Relaxed structures: Im-3m W(110) on Cmcm ScGe2(010)

10 cells of W(110) on 5 of ScGe2(010), with [1-1-3] along [101]; the film is strained by +3.2% and +0.3% in the plane and −1.2% along its normal. The learned potential PET-MAD placed the film on the substrate, for up to three pairs of terminations. DFT then relaxed up to 6 Å on each side of the interface, with the rest of the substrate held and the rest of the film rigid, and the same atoms of each slab alone.

The interface (Ge40Sc20W60), relaxed in r2SCAN+rVV10:
120
Lattice="3.7774 3.8681 0 -11.3323 7.7362 0 0 0 40.32" pbc="T T F"
Sc -4.727 3.869 7.351
Sc -0.95 3.869 7.351
Sc 2.828 3.869 7.351
Sc -8.505 7.737 7.351
Sc -4.727 7.737 7.351
Ge 0.939 1.934 7.57
Ge -6.616 5.802 7.57
Ge -2.838 5.802 7.57
Ge 0.939 5.802 7.57
Ge -6.616 9.67 7.57
Ge -0.946 1.931 9.403
Ge -4.723 5.799 9.403
Ge -0.946 5.799 9.403
Ge -8.501 9.667 9.403
Ge -4.723 9.667 9.403
Sc -2.835 3.862 10.136
Sc 0.942 3.862 10.136
Sc -10.39 7.731 10.136
Sc -6.613 7.731 10.136
Sc -2.835 7.731 10.136
Ge -2.833 1.934 12.288
Ge 0.944 1.934 12.288
Ge -4.722 3.868 12.329
Ge -0.944 3.868 12.329
Ge 2.833 3.868 12.329
Ge -6.611 5.802 12.288
Ge -2.833 5.802 12.288
Ge -8.499 7.736 12.329
Ge -4.722 7.736 12.329
Ge -6.61 9.67 12.288
Sc -0.944 1.934 14.513
Sc -8.499 5.802 14.513
Sc -4.722 5.802 14.513
Sc -0.944 5.802 14.513
Sc -8.499 9.67 14.513
Ge -2.833 3.868 15.204
Ge 0.944 3.868 15.204
Ge -10.388 7.736 15.204
Ge -6.611 7.736 15.204
Ge -2.833 7.736 15.204
Ge -4.707 3.899 16.866
Ge -0.92 3.927 16.87
Ge 2.834 3.867 16.902
Ge -8.524 7.674 16.871
Ge -4.737 7.699 16.866
Sc 0.944 1.934 17.569
Sc -2.775 2.001 17.579
Sc -6.67 9.599 17.576
Sc -6.633 5.754 17.694
Sc -2.813 5.842 17.693
Ge -0.816 6.088 19.784
Ge -4.855 9.357 19.785
Ge 1.121 4.42 19.895
Ge -2.831 7.726 19.852
Ge -6.779 11.037 19.897
Ge -0.406 2.157 19.971
Ge -2.53 4.046 19.995
Ge -4.731 5.799 20.002
Ge -6.932 7.541 19.995
Ge -9.036 9.448 19.96
W 0.541 0.605 22.135
W -1.769 2.093 22.105
W 1.334 3.233 22.133
W -4.045 3.642 22.064
W -0.925 4.785 22.071
W -6.264 5.219 22.11
W -3.195 6.353 22.107
W -8.534 6.787 22.074
W -5.415 7.931 22.064
W -7.69 9.478 22.104
W -0.217 2.692 24.29
W 2.825 3.852 24.293
W -2.48 4.227 24.271
W 0.536 5.391 24.292
W -4.73 5.786 24.257
W -1.72 6.93 24.281
W -6.98 7.345 24.272
W -3.963 8.509 24.281
W -9.243 8.881 24.29
W -6.218 10.049 24.293
W -1.715 2.11 26.482
W 1.311 3.267 26.483
W -3.98 3.662 26.475
W -0.958 4.815 26.48
W -6.24 5.208 26.477
W -3.22 6.364 26.477
W -8.503 6.757 26.48
W -5.48 7.91 26.476
W -10.771 8.305 26.483
W -7.745 9.462 26.482
W -0.197 2.692 28.688
W 2.825 3.852 28.688
W -2.463 4.239 28.688
W 0.558 5.399 28.688
W -4.73 5.786 28.688
W -1.708 6.947 28.688
W -6.996 7.333 28.688
W -3.974 8.494 28.688
W -9.263 8.88 28.688
W -6.241 10.041 28.688
W -1.704 2.111 30.891
W 1.318 3.271 30.891
W -3.971 3.658 30.891
W -0.949 4.818 30.891
W -6.237 5.205 30.891
W -3.215 6.366 30.891
W -8.504 6.752 30.891
W -5.482 7.913 30.891
W -10.77 8.3 30.891
W -7.748 9.46 30.891
W -0.188 2.689 33.008
W 2.834 3.85 33.008
W -2.454 4.237 33.008
W 0.568 5.397 33.008
W -4.72 5.784 33.008
W -1.699 6.944 33.008
W -6.987 7.331 33.008
W -3.965 8.491 33.008
W -9.253 8.878 33.008
W -6.231 10.039 33.008

The strained slab of Im-3m W(110) alone (W60), relaxed in r2SCAN+rVV10:
60
Lattice="3.7774 3.8681 0 -11.3323 7.7362 0 0 0 24" pbc="T T F"
W -1.717 2.107 6.555
W 1.305 3.268 6.555
W -3.983 3.654 6.555
W -0.961 4.815 6.555
W -6.25 5.202 6.555
W -3.228 6.362 6.555
W -8.516 6.749 6.555
W -5.494 7.909 6.555
W -10.783 8.296 6.555
W -7.761 9.456 6.555
W -0.207 2.686 8.678
W 2.815 3.846 8.678
W -2.473 4.233 8.678
W 0.549 5.394 8.678
W -4.74 5.781 8.678
W -1.718 6.941 8.678
W -7.006 7.328 8.678
W -3.984 8.488 8.678
W -9.273 8.875 8.678
W -6.251 10.036 8.678
W -1.718 2.106 10.897
W 1.303 3.266 10.897
W -3.985 3.653 10.897
W -0.963 4.814 10.897
W -6.251 5.2 10.896
W -3.229 6.361 10.896
W -8.518 6.748 10.897
W -5.496 7.908 10.896
W -10.784 8.295 10.897
W -7.762 9.455 10.897
W -0.208 2.687 13.103
W 2.814 3.847 13.103
W -2.474 4.234 13.103
W 0.547 5.394 13.103
W -4.741 5.781 13.103
W -1.719 6.941 13.103
W -7.007 7.328 13.103
W -3.985 8.489 13.103
W -9.274 8.876 13.103
W -6.252 10.036 13.103
W -1.715 2.106 15.306
W 1.307 3.266 15.306
W -3.982 3.653 15.306
W -0.96 4.813 15.306
W -6.248 5.2 15.306
W -3.226 6.361 15.306
W -8.514 6.747 15.306
W -5.493 7.908 15.306
W -10.781 8.295 15.306
W -7.759 9.455 15.306
W -0.199 2.684 17.424
W 2.823 3.845 17.424
W -2.465 4.231 17.424
W 0.557 5.392 17.424
W -4.731 5.779 17.424
W -1.71 6.939 17.424
W -6.998 7.326 17.424
W -3.976 8.486 17.424
W -9.264 8.873 17.424
W -6.242 10.034 17.424

The interface (Ge40Sc20W60), relaxed in r2SCAN+rVV10:
120
Lattice="3.7774 3.8681 0 -11.3323 7.7362 0 0 0 40.32" pbc="T T F"
Ge 0.943 1.933 7.227
Ge -4.716 3.877 7.235
Ge -0.939 3.877 7.235
Ge 2.838 3.877 7.235
Ge -6.612 5.801 7.227
Ge -2.835 5.801 7.227
Ge 0.943 5.801 7.227
Ge -8.494 7.745 7.235
Ge -4.716 7.745 7.235
Ge -6.612 9.669 7.227
Sc -0.946 1.933 9.503
Sc -4.723 5.801 9.503
Sc -0.946 5.801 9.503
Sc -8.501 9.669 9.503
Sc -4.723 9.669 9.503
Ge -2.832 3.868 10.09
Ge 0.945 3.868 10.09
Ge -10.387 7.736 10.09
Ge -6.61 7.736 10.09
Ge -2.832 7.736 10.09
Ge -4.722 3.868 11.806
Ge -0.944 3.868 11.806
Ge 2.833 3.868 11.806
Ge -8.499 7.736 11.806
Ge -4.722 7.736 11.806
Sc -2.833 1.934 12.496
Sc 0.944 1.934 12.496
Sc -6.611 5.802 12.496
Sc -2.833 5.802 12.496
Sc -6.61 9.67 12.496
Ge -0.944 1.934 14.721
Ge -2.833 3.868 14.68
Ge 0.944 3.868 14.68
Ge -8.499 5.802 14.721
Ge -4.722 5.802 14.721
Ge -0.944 5.802 14.721
Ge -10.388 7.736 14.68
Ge -6.611 7.736 14.68
Ge -2.833 7.736 14.68
Ge -8.499 9.67 14.721
Sc -4.766 3.766 16.85
Sc -0.965 3.88 16.898
Sc 2.863 3.908 16.913
Sc -8.477 7.697 16.854
Sc -4.699 7.8 16.873
Ge 0.959 2.007 17.505
Ge -2.919 5.745 17.606
Ge 0.894 5.823 17.618
Ge -6.73 9.698 17.727
Ge -6.235 5.735 17.99
Ge -4.742 9.664 19.231
Ge -1.025 5.778 19.537
Sc 1.111 4.134 19.739
Sc -9.879 8.107 19.701
Sc -2.838 3.788 19.758
Sc -3.269 7.426 19.812
Sc -6.697 7.77 19.773
Ge -8.138 10.176 20.047
Ge -0.614 2.11 20.279
Ge -5.116 5.424 20.359
W -8.751 6.064 22.084
W 1.067 2.592 22.246
W -4.293 2.999 22.155
W -1.169 4.171 22.173
W -11.103 7.642 22.222
W -8.028 8.74 22.241
W -2.011 1.501 22.322
W -3.43 5.682 22.3
W -5.656 7.276 22.303
W -6.503 4.587 22.366
W -0.461 2.041 24.426
W 2.571 3.192 24.424
W -2.721 3.587 24.418
W 0.275 4.74 24.417
W -1.942 6.291 24.431
W -7.276 6.686 24.423
W -9.526 8.204 24.401
W -6.496 9.393 24.397
W -4.971 5.119 24.454
W -4.242 7.842 24.464
W -1.97 1.451 26.631
W 1.056 2.611 26.621
W -4.23 2.998 26.629
W -1.213 4.16 26.625
W -6.498 4.551 26.641
W -3.471 5.711 26.637
W -8.773 6.101 26.621
W -5.753 7.26 26.627
W -11.033 7.645 26.621
W -8.01 8.807 26.622
W -0.457 2.035 28.834
W 2.565 3.196 28.834
W -2.724 3.582 28.834
W 0.298 4.743 28.834
W -4.99 5.129 28.834
W -1.968 6.29 28.834
W -7.257 6.677 28.834
W -4.235 7.837 28.834
W -9.523 8.224 28.834
W -6.501 9.384 28.834
W -1.964 1.454 31.038
W 1.058 2.615 31.038
W -4.231 3.001 31.038
W -1.209 4.162 31.038
W -6.497 4.549 31.038
W -3.475 5.709 31.038
W -8.764 6.096 31.038
W -5.742 7.256 31.038
W -11.03 7.643 31.038
W -8.008 8.804 31.038
W -0.448 2.033 33.155
W 2.574 3.193 33.155
W -2.714 3.58 33.155
W 0.308 4.74 33.155
W -4.981 5.127 33.155
W -1.959 6.288 33.155
W -7.247 6.674 33.155
W -4.225 7.835 33.155
W -9.514 8.222 33.155
W -6.492 9.382 33.155
